Relaxed point defects in Ti3NbC2 (R-3m)

Each is one defect in a periodic cell, named by the atoms that it adds and removes. Nearby atoms may have rearranged, and its site needn't be the most stable one. Unless it was free, the lattice is the bulk crystal's, which may come from another functional.

S in place of one C atom (C23Nb12STi36), relaxed in r2SCAN:
72
Lattice="3.0983 -1.7888 9.6994 3.0983 8.9442 -4.8497 -9.295 5.3665 0" pbc="T T T"
Ti -3.098 10.704 -3.708
Ti 1.398 7.964 -3.646
Nb 0.007 3.612 -1.197
Nb -3.094 8.955 -1.18
Ti -4.619 6.265 -1.137
Ti -1.547 6.274 -1.146
Ti 1.562 6.266 -1.139
Ti -6.182 8.975 -1.139
Ti 0 8.96 -1.137
Ti -4.65 11.627 -1.131
S 0 0 0
C -4.648 2.683 0
C -1.562 2.715 -0.004
C 1.568 2.715 0
C -6.163 5.371 0.004
C -3.087 5.387 0
C 0.003 5.386 -0.001
C 3.106 5.38 0
C -4.632 8.062 0.001
C -1.544 8.058 0
C 1.555 8.058 0.002
C -3.094 10.743 -0.002
Ti -4.622 4.486 1.142
Ti -1.56 4.498 1.137
Ti 1.568 4.5 1.139
Ti -3.088 7.163 1.146
Ti 3.099 7.152 1.131
Ti -1.536 9.846 1.137
Ti -4.65 9.852 1.139
Nb -3.12 1.802 1.193
Ti -0.001 1.962 1.204
Ti -7.6 4.388 1.209
Nb -6.171 7.179 1.197
Nb 0.007 7.165 1.18
Ti -3.097 10.559 3.646
Nb 0 0 3.655
Ti -4.644 2.681 3.71
Ti -1.563 2.675 3.713
Ti 1.551 2.67 3.711
Nb 3.072 5.343 3.653
Ti -6.198 5.369 3.719
Nb -3.105 5.357 3.67
Ti -0.011 5.358 3.704
Ti -4.667 8.022 3.711
Ti -1.538 8.023 3.712
Ti 1.524 8.036 3.708
C 1.549 -0.894 4.85
C -3.098 1.789 4.85
C 3.09 1.775 4.85
C 4.629 4.44 4.85
C -4.654 4.463 4.848
C -1.554 4.464 4.85
C 1.534 4.46 4.849
C -0.012 7.135 4.85
C 3.065 7.15 4.846
C -0.004 1.779 4.852
C -3.101 7.136 4.851
C -1.537 9.807 4.853
Ti -1.553 0.897 5.99
Ti 1.552 0.895 5.981
Ti 3.084 3.547 5.989
Nb -6.197 3.578 6.045
Ti -3.098 3.562 5.987
Nb -0.005 3.567 6.029
Ti -1.551 6.248 5.996
Ti -4.66 6.256 5.988
Ti 1.521 6.257 5.987
Nb -3.105 8.91 6.047
Ti 1.404 -0.81 8.49
Nb -3.076 1.776 8.506
Ti -4.496 4.558 8.495
Ti -0.001 1.818 8.557
